Relaxed crystal structures

Hg2In2S (R-3m), relaxed in r2SCAN:
{"group": "R-3m", "cell": {"a": 3.872, "c": 28.657}, "sites": [["Hg", "6c", 0, 0, 0.2013], ["In", "6c", 0, 0, 0.3935], ["S", "3a", 0, 0, 0]]}
